Relaxed crystal structures

In2Si2O7 (C2/m), relaxed in B3LYP:
{"group": "C2/m", "cell": {"a": 6.702, "b": 8.706, "c": 4.744, "beta": 103.2}, "sites": [["In", "4g", 0, 0.3088, 0], ["Si", "4i", 0.2176, 0, 0.4089], ["O", "2c", 0, 0, 0.5], ["O", "4i", 0.388, 0, 0.7151], ["O", "8j", 0.2322, 0.1543, 0.2173]]}

In8Si7O24(AsO4) (Cm), relaxed in B3LYP:
{"group": "Cm", "cell": {"a": 12.869, "b": 8.789, "c": 10.362, "beta": 109.77}, "sites": [["In", "4b", 0, 0.1873, 0], ["In", "4b", 0.0031, 0.3053, 0.5125], ["In", "4b", 0.2534, 0.1908, 0.7547], ["In", "4b", 0.2601, 0.3071, 0.2563], ["Si", "2a", 0, 0, 0.2947], ["Si", "2a", 0.0088, 0, 0.7141], ["Si", "2a", 0.2416, 0, 0.0414], ["Si", "2a", 0.2612, 0, 0.4666], ["Si", "2a", 0.4962, 0, 0.7963], ["Si", "2a", 0.7465, 0, 0.5436], ["Si", "2a", 0.7578, 0, 0.9659], ["As", "2a", 0.512, 0, 0.2196], ["O", "2a", 0.0155, 0, 0.874], ["O", "2a", 0.1313, 0, 0.3768], ["O", "2a", 0.2397, 0, 0.8837], ["O", "2a", 0.2667, 0, 0.6264], ["O", "2a", 0.374, 0, 0.1342], ["O", "2a", 0.4898, 0, 0.6364], ["O", "2a", 0.5165, 0, 0.3854], ["O", "2a", 0.6262, 0, 0.885], ["O", "2a", 0.7333, 0, 0.3798], ["O", "2a", 0.7688, 0, 0.1282], ["O", "2a", 0.8789, 0, 0.6235], ["O", "2a", 0.9876, 0, 0.1323], ["O", "4b", 0.0663, 0.1528, 0.6784], ["O", "4b", 0.0657, 0.3392, 0.175], ["O", "4b", 0.1895, 0.1542, 0.0832], ["O", "4b", 0.1923, 0.3469, 0.5859], ["O", "4b", 0.3126, 0.3472, 0.9238], ["O", "4b", 0.3178, 0.1536, 0.4281], ["O", "4b", 0.4397, 0.1532, 0.8346], ["O", "4b", 0.4455, 0.3465, 0.3373]]}

MnIn8Si7O28 (Cm), relaxed in B3LYP:
{"group": "Cm", "cell": {"a": 12.822, "b": 8.736, "c": 10.453, "beta": 111.56}, "sites": [["Mn", "2a", 0, 0, 0], ["In", "4b", 0.031, 0.3121, 0.2388], ["In", "4b", 0.0374, 0.1921, 0.7272], ["In", "4b", 0.2779, 0.3033, 0.9899], ["In", "4b", 0.2823, 0.19, 0.4832], ["Si", "2a", 0.0399, 0, 0.4417], ["Si", "2a", 0.2774, 0, 0.7716], ["Si", "2a", 0.2778, 0, 0.1943], ["Si", "2a", 0.5309, 0, 0.5292], ["Si", "2a", 0.5419, 0, 0.9487], ["Si", "2a", 0.7735, 0, 0.2714], ["Si", "2a", 0.7976, 0, 0.6994], ["O", "2a", 0.0273, 0, 0.845], ["O", "2a", 0.0497, 0, 0.601], ["O", "2a", 0.1453, 0, 0.1059], ["O", "2a", 0.2694, 0, 0.612], ["O", "2a", 0.2937, 0, 0.3569], ["O", "2a", 0.4098, 0, 0.8592], ["O", "2a", 0.5271, 0, 0.3718], ["O", "2a", 0.5461, 0, 0.1074], ["O", "2a", 0.6615, 0, 0.6333], ["O", "2a", 0.7597, 0, 0.1092], ["O", "2a", 0.8275, 0, 0.8689], ["O", "2a", 0.9073, 0, 0.353], ["O", "4b", 0.0953, 0.1551, 0.4054], ["O", "4b", 0.0953, 0.3458, 0.9044], ["O", "4b", 0.2201, 0.3466, 0.3142], ["O", "4b", 0.2236, 0.1557, 0.8118], ["O", "4b", 0.338, 0.1513, 0.1599], ["O", "4b", 0.3456, 0.3458, 0.6515], ["O", "4b", 0.4583, 0.3382, 0.0738], ["O", "4b", 0.4722, 0.1535, 0.5621]]}

In8TiSi7O28 (Cm), no spin, relaxed in B3LYP:
{"group": "Cm", "cell": {"a": 12.883, "b": 8.758, "c": 10.407, "beta": 110.98}, "sites": [["Ti", "2a", 0.0102, 0, 0.0105], ["In", "4b", 0.0322, 0.3136, 0.2374], ["In", "4b", 0.0368, 0.1919, 0.7272], ["In", "4b", 0.2792, 0.3041, 0.9881], ["In", "4b", 0.2823, 0.191, 0.4847], ["Si", "2a", 0.0399, 0, 0.4405], ["Si", "2a", 0.278, 0, 0.7732], ["Si", "2a", 0.2875, 0, 0.2011], ["Si", "2a", 0.5293, 0, 0.528], ["Si", "2a", 0.5412, 0, 0.9467], ["Si", "2a", 0.7754, 0, 0.2724], ["Si", "2a", 0.794, 0, 0.6987], ["O", "2a", 0.0228, 0, 0.8432], ["O", "2a", 0.0501, 0, 0.6004], ["O", "2a", 0.1554, 0, 0.1146], ["O", "2a", 0.2691, 0, 0.6127], ["O", "2a", 0.2991, 0, 0.3625], ["O", "2a", 0.4096, 0, 0.8599], ["O", "2a", 0.5243, 0, 0.3692], ["O", "2a", 0.5493, 0, 0.1074], ["O", "2a", 0.6595, 0, 0.6257], ["O", "2a", 0.7645, 0, 0.1104], ["O", "2a", 0.8162, 0, 0.8656], ["O", "2a", 0.9083, 0, 0.3537], ["O", "4b", 0.0952, 0.154, 0.4022], ["O", "4b", 0.0953, 0.346, 0.9037], ["O", "4b", 0.2216, 0.347, 0.3149], ["O", "4b", 0.223, 0.1541, 0.8132], ["O", "4b", 0.342, 0.1529, 0.1622], ["O", "4b", 0.3442, 0.3463, 0.6523], ["O", "4b", 0.4611, 0.3259, 0.0643], ["O", "4b", 0.4722, 0.1538, 0.5631]]}

In8SnSi7O28 (Cm), relaxed in B3LYP:
{"group": "Cm", "cell": {"a": 12.939, "b": 8.779, "c": 10.484, "beta": 111.32}, "sites": [["In", "4b", 0, 0.1846, 0], ["In", "4b", 0.0075, 0.3076, 0.4847], ["In", "4b", 0.2436, 0.2023, 0.7538], ["In", "4b", 0.2499, 0.3093, 0.2459], ["Sn", "2a", 0.4673, 0, 0.7629], ["Si", "2a", 0.0096, 0, 0.7092], ["Si", "2a", 0.2432, 0, 0.0334], ["Si", "2a", 0.2623, 0, 0.457], ["Si", "2a", 0.5078, 0, 0.1993], ["Si", "2a", 0.7472, 0, 0.5346], ["Si", "2a", 0.7526, 0, 0.966], ["Si", "2a", 0.998, 0, 0.2896], ["O", "2a", 0.0181, 0, 0.8691], ["O", "2a", 0.1278, 0, 0.3893], ["O", "2a", 0.2319, 0, 0.8716], ["O", "2a", 0.2876, 0, 0.6247], ["O", "2a", 0.3763, 0, 0.1126], ["O", "2a", 0.497, 0, 0.5963], ["O", "2a", 0.5188, 0, 0.3582], ["O", "2a", 0.6224, 0, 0.8826], ["O", "2a", 0.7378, 0, 0.3749], ["O", "2a", 0.7688, 0, 0.1283], ["O", "2a", 0.8785, 0, 0.6213], ["O", "2a", 0.9945, 0, 0.1326], ["O", "4b", 0.0632, 0.1544, 0.6654], ["O", "4b", 0.0632, 0.3463, 0.1619], ["O", "4b", 0.1897, 0.1523, 0.0765], ["O", "4b", 0.1924, 0.3456, 0.5741], ["O", "4b", 0.3086, 0.3482, 0.9289], ["O", "4b", 0.3118, 0.1533, 0.4108], ["O", "4b", 0.4218, 0.1874, 0.824], ["O", "4b", 0.4412, 0.3465, 0.324]]}

In8ZrSi7O28 (Cm), relaxed in B3LYP:
{"group": "Cm", "cell": {"a": 12.989, "b": 8.777, "c": 10.511, "beta": 111.41}, "sites": [["In", "4b", 0, 0.1836, 0], ["In", "4b", 0.0087, 0.308, 0.4833], ["In", "4b", 0.2446, 0.2018, 0.7543], ["In", "4b", 0.2498, 0.3087, 0.2466], ["Zr", "2a", 0.4713, 0, 0.7647], ["Si", "2a", 0.0104, 0, 0.7093], ["Si", "2a", 0.2436, 0, 0.0336], ["Si", "2a", 0.2618, 0, 0.4574], ["Si", "2a", 0.5078, 0, 0.1978], ["Si", "2a", 0.7484, 0, 0.5354], ["Si", "2a", 0.7567, 0, 0.9695], ["Si", "2a", 0.998, 0, 0.2897], ["O", "2a", 0.0192, 0, 0.8691], ["O", "2a", 0.1275, 0, 0.3878], ["O", "2a", 0.2322, 0, 0.8719], ["O", "2a", 0.2864, 0, 0.6239], ["O", "2a", 0.3765, 0, 0.112], ["O", "2a", 0.4951, 0, 0.5924], ["O", "2a", 0.52, 0, 0.3565], ["O", "2a", 0.6265, 0, 0.8822], ["O", "2a", 0.7385, 0, 0.3759], ["O", "2a", 0.7692, 0, 0.13], ["O", "2a", 0.8794, 0, 0.6218], ["O", "2a", 0.9937, 0, 0.1325], ["O", "4b", 0.0634, 0.3466, 0.1605], ["O", "4b", 0.0637, 0.155, 0.6658], ["O", "4b", 0.1902, 0.1522, 0.0767], ["O", "4b", 0.1933, 0.3461, 0.5753], ["O", "4b", 0.3101, 0.3474, 0.9313], ["O", "4b", 0.3113, 0.1532, 0.4108], ["O", "4b", 0.4226, 0.1884, 0.825], ["O", "4b", 0.4415, 0.3464, 0.3241]]}

In8RuSi7O28 (Cm), relaxed in B3LYP:
{"group": "Cm", "cell": {"a": 12.868, "b": 8.76, "c": 10.436, "beta": 111.06}, "sites": [["In", "4b", 0, 0.1863, 0], ["In", "4b", 0.0039, 0.3076, 0.4862], ["In", "4b", 0.2404, 0.2018, 0.7511], ["In", "4b", 0.2502, 0.3099, 0.2445], ["Ru", "2a", 0.4593, 0, 0.7595], ["Si", "2a", 0.0065, 0, 0.7078], ["Si", "2a", 0.2427, 0, 0.0328], ["Si", "2a", 0.2626, 0, 0.4596], ["Si", "2a", 0.5074, 0, 0.2009], ["Si", "2a", 0.7436, 0, 0.5325], ["Si", "2a", 0.7475, 0, 0.9596], ["Si", "2a", 0.9979, 0, 0.2896], ["O", "2a", 0.0153, 0, 0.8683], ["O", "2a", 0.1278, 0, 0.3916], ["O", "2a", 0.2297, 0, 0.8704], ["O", "2a", 0.2882, 0, 0.6282], ["O", "2a", 0.3761, 0, 0.1114], ["O", "2a", 0.5008, 0, 0.6067], ["O", "2a", 0.5158, 0, 0.3597], ["O", "2a", 0.6179, 0, 0.8796], ["O", "2a", 0.7365, 0, 0.3732], ["O", "2a", 0.7684, 0, 0.1248], ["O", "2a", 0.8748, 0, 0.6216], ["O", "2a", 0.9959, 0, 0.1329], ["O", "4b", 0.06, 0.154, 0.6639], ["O", "4b", 0.063, 0.3455, 0.1642], ["O", "4b", 0.1893, 0.1525, 0.0763], ["O", "4b", 0.1889, 0.3446, 0.5709], ["O", "4b", 0.3083, 0.3484, 0.9244], ["O", "4b", 0.3127, 0.1535, 0.413], ["O", "4b", 0.4221, 0.1778, 0.8231], ["O", "4b", 0.4402, 0.3464, 0.3236]]}

In8GaSi7O28 (Cm), relaxed in B3LYP:
{"group": "Cm", "cell": {"a": 12.914, "b": 8.81, "c": 10.363, "beta": 111.56}, "sites": [["In", "4b", 0, 0.1868, 0], ["In", "4b", 0.0068, 0.3071, 0.4929], ["In", "4b", 0.2485, 0.1958, 0.7527], ["In", "4b", 0.2504, 0.3094, 0.2484], ["Ga", "2a", 0.4651, 0, 0.7758], ["Si", "2a", 0.0108, 0, 0.7106], ["Si", "2a", 0.2431, 0, 0.0372], ["Si", "2a", 0.2629, 0, 0.4613], ["Si", "2a", 0.5085, 0, 0.2062], ["Si", "2a", 0.7467, 0, 0.5368], ["Si", "2a", 0.7537, 0, 0.9589], ["Si", "2a", 0.997, 0, 0.2903], ["O", "2a", 0.0192, 0, 0.8718], ["O", "2a", 0.1286, 0, 0.385], ["O", "2a", 0.2318, 0, 0.8746], ["O", "2a", 0.2848, 0, 0.6278], ["O", "2a", 0.3763, 0, 0.1198], ["O", "2a", 0.5036, 0, 0.6204], ["O", "2a", 0.5186, 0, 0.3677], ["O", "2a", 0.6209, 0, 0.8644], ["O", "2a", 0.7373, 0, 0.375], ["O", "2a", 0.7562, 0, 0.1175], ["O", "2a", 0.8788, 0, 0.6226], ["O", "2a", 0.9889, 0, 0.1299], ["O", "4b", 0.0632, 0.346, 0.1685], ["O", "4b", 0.0649, 0.1523, 0.6661], ["O", "4b", 0.1898, 0.152, 0.0809], ["O", "4b", 0.1921, 0.3459, 0.5756], ["O", "4b", 0.3088, 0.3477, 0.9257], ["O", "4b", 0.3164, 0.152, 0.4183], ["O", "4b", 0.4259, 0.1787, 0.8278], ["O", "4b", 0.4396, 0.3478, 0.326]]}

In8CrSi7O28 (Cm), relaxed in B3LYP:
{"group": "Cm", "cell": {"a": 12.816, "b": 8.755, "c": 10.383, "beta": 110.94}, "sites": [["In", "4b", 0, 0.1873, 0], ["In", "4b", 0.0038, 0.308, 0.4909], ["In", "4b", 0.2459, 0.1967, 0.7503], ["In", "4b", 0.2507, 0.3096, 0.2459], ["Cr", "2a", 0.4705, 0, 0.7686], ["Si", "2a", 0.0086, 0, 0.7092], ["Si", "2a", 0.2429, 0, 0.0343], ["Si", "2a", 0.2634, 0, 0.4623], ["Si", "2a", 0.5081, 0, 0.2043], ["Si", "2a", 0.7447, 0, 0.5343], ["Si", "2a", 0.7492, 0, 0.9582], ["Si", "2a", 0.9979, 0, 0.2911], ["O", "2a", 0.0161, 0, 0.8698], ["O", "2a", 0.1282, 0, 0.3922], ["O", "2a", 0.232, 0, 0.8723], ["O", "2a", 0.2887, 0, 0.6308], ["O", "2a", 0.3761, 0, 0.1163], ["O", "2a", 0.4917, 0, 0.6101], ["O", "2a", 0.5171, 0, 0.3644], ["O", "2a", 0.6176, 0, 0.874], ["O", "2a", 0.7366, 0, 0.374], ["O", "2a", 0.7659, 0, 0.1221], ["O", "2a", 0.8766, 0, 0.6219], ["O", "2a", 0.9944, 0, 0.1328], ["O", "4b", 0.0628, 0.1535, 0.6659], ["O", "4b", 0.0631, 0.3455, 0.166], ["O", "4b", 0.1891, 0.1532, 0.0767], ["O", "4b", 0.19, 0.3453, 0.5742], ["O", "4b", 0.3086, 0.348, 0.922], ["O", "4b", 0.3128, 0.1539, 0.4149], ["O", "4b", 0.4293, 0.1703, 0.8262], ["O", "4b", 0.44, 0.3463, 0.3254]]}

In8GeSi7O28 (Cm), relaxed in B3LYP:
{"group": "Cm", "cell": {"a": 12.865, "b": 8.73, "c": 10.343, "beta": 110.3}, "sites": [["In", "4b", 0, 0.1887, 0], ["In", "4b", 0.0015, 0.3076, 0.494], ["In", "4b", 0.2475, 0.1933, 0.7495], ["In", "4b", 0.2494, 0.3089, 0.2483], ["Ge", "2a", 0.4868, 0, 0.7818], ["Si", "2a", 0.0064, 0, 0.7095], ["Si", "2a", 0.2432, 0, 0.0369], ["Si", "2a", 0.2578, 0, 0.4603], ["Si", "2a", 0.5063, 0, 0.2066], ["Si", "2a", 0.7438, 0, 0.5372], ["Si", "2a", 0.7575, 0, 0.9626], ["Si", "2a", 0.9946, 0, 0.2891], ["O", "2a", 0.0156, 0, 0.871], ["O", "2a", 0.1251, 0, 0.3797], ["O", "2a", 0.2331, 0, 0.8749], ["O", "2a", 0.2709, 0, 0.6238], ["O", "2a", 0.3751, 0, 0.1202], ["O", "2a", 0.4855, 0, 0.6131], ["O", "2a", 0.5156, 0, 0.3675], ["O", "2a", 0.6273, 0, 0.876], ["O", "2a", 0.7352, 0, 0.3761], ["O", "2a", 0.7667, 0, 0.1241], ["O", "2a", 0.8751, 0, 0.6236], ["O", "2a", 0.9877, 0, 0.1288], ["O", "4b", 0.0612, 0.1542, 0.6678], ["O", "4b", 0.0619, 0.3461, 0.167], ["O", "4b", 0.1885, 0.1536, 0.0783], ["O", "4b", 0.1885, 0.3458, 0.5773], ["O", "4b", 0.3108, 0.1541, 0.4168], ["O", "4b", 0.3121, 0.346, 0.9227], ["O", "4b", 0.4316, 0.1662, 0.8267], ["O", "4b", 0.4384, 0.346, 0.3271]]}
